BeCdHg3S5 (P1)

BeCdHg3S5 was derived from BeCd4S5 (I-4; itself a constructed crystal) by replacing 75% of the Cd by Hg in an ordered pattern.

We optimised the atoms and lattice with plane-wave HSE06 in VASP. We then ran G0W0@PBEsol (VASP) on the result. For comparison we relaxed it with r2SCAN (VASP).

Computing times, on virtual CPUs of a shared Intel Xeon server
Method | k-points | One run
HSE06 (VASP) | 3×3×3 | 6.1 min on 16 CPUs
r2SCAN (VASP) | 5×5×5 | 3.6 min on 4 CPUs
G0W0@PBEsol (VASP) | 3×3×3 | 40 min on 16 CPUs
evGW0@r2SCAN (VASP) | 2×2×2 | 23 min on 16 CPUs
One run is the wall time to compute the 10-atom cell from scratch, at fixed geometry with those k-points, plus any analysis of its bands, orbitals and charges, which differs between methods. Semilocal runs correct the energies, forces and stresses of HSE06 (VASP) for a coarse k-mesh, and a single run's time leaves them out.

The G0W0@PBEsol gap is rough, as its basis and k-mesh aren't fully converged. Spin-orbit coupling is left out of the properties listed below, though the crystal holds Hg. The formation energy's elemental references include the S8 molecule. The HSE06 k-mesh is coarse, which can put its gap about 0.05 eV off.

Property | HSE06 | G0W0@PBEsol | r2SCAN
Band gap (eV) | 1.51 | 1.13 | 0.90
Formation energy (eV/atom) | −0.484 | n/a | −0.499
Volume per atom (Å³) | 22.97 | n/a | 23.04
Harmonic-mean electron mass (m_e) | n/a | n/a | 0.116
Harmonic-mean hole mass (m_e) | n/a | n/a | 0.30

In HSE06 the gap is direct; the valence edge is mainly S p; the conduction edge is mainly Hg s and S s. The self-consistent evGW0@r2SCAN in the program VASP gives a band gap of 1.39 eV. PBEsol in the program Quantum ESPRESSO disagrees on the band gap, giving 0.47 eV.

At 0 K, the machine-learned potential SevenNet-0 finds no imaginary vibration in a supercell of 80 atoms.

The crystal is triclinic (P1). Its primitive cell in fractional coordinates:
a, b, c = 6.951, 6.951, 6.961 Å; α, β, γ = 99.73°, 99.71°, 131.48°
Be 0.9992 0.9998 0.9999
S 0.7488 0.248 0.4988
S 0.2942 0.0341 0.9056
S 0.612 0.7062 0.7386
S 0.1313 0.3905 0.096
S 0.9633 0.8714 0.26
Cd 0.6046 0.7903 0.3944
Hg 0.7908 0.3982 0.1852
Hg 0.3953 0.2094 0.6072
Hg 0.2104 0.6021 0.8141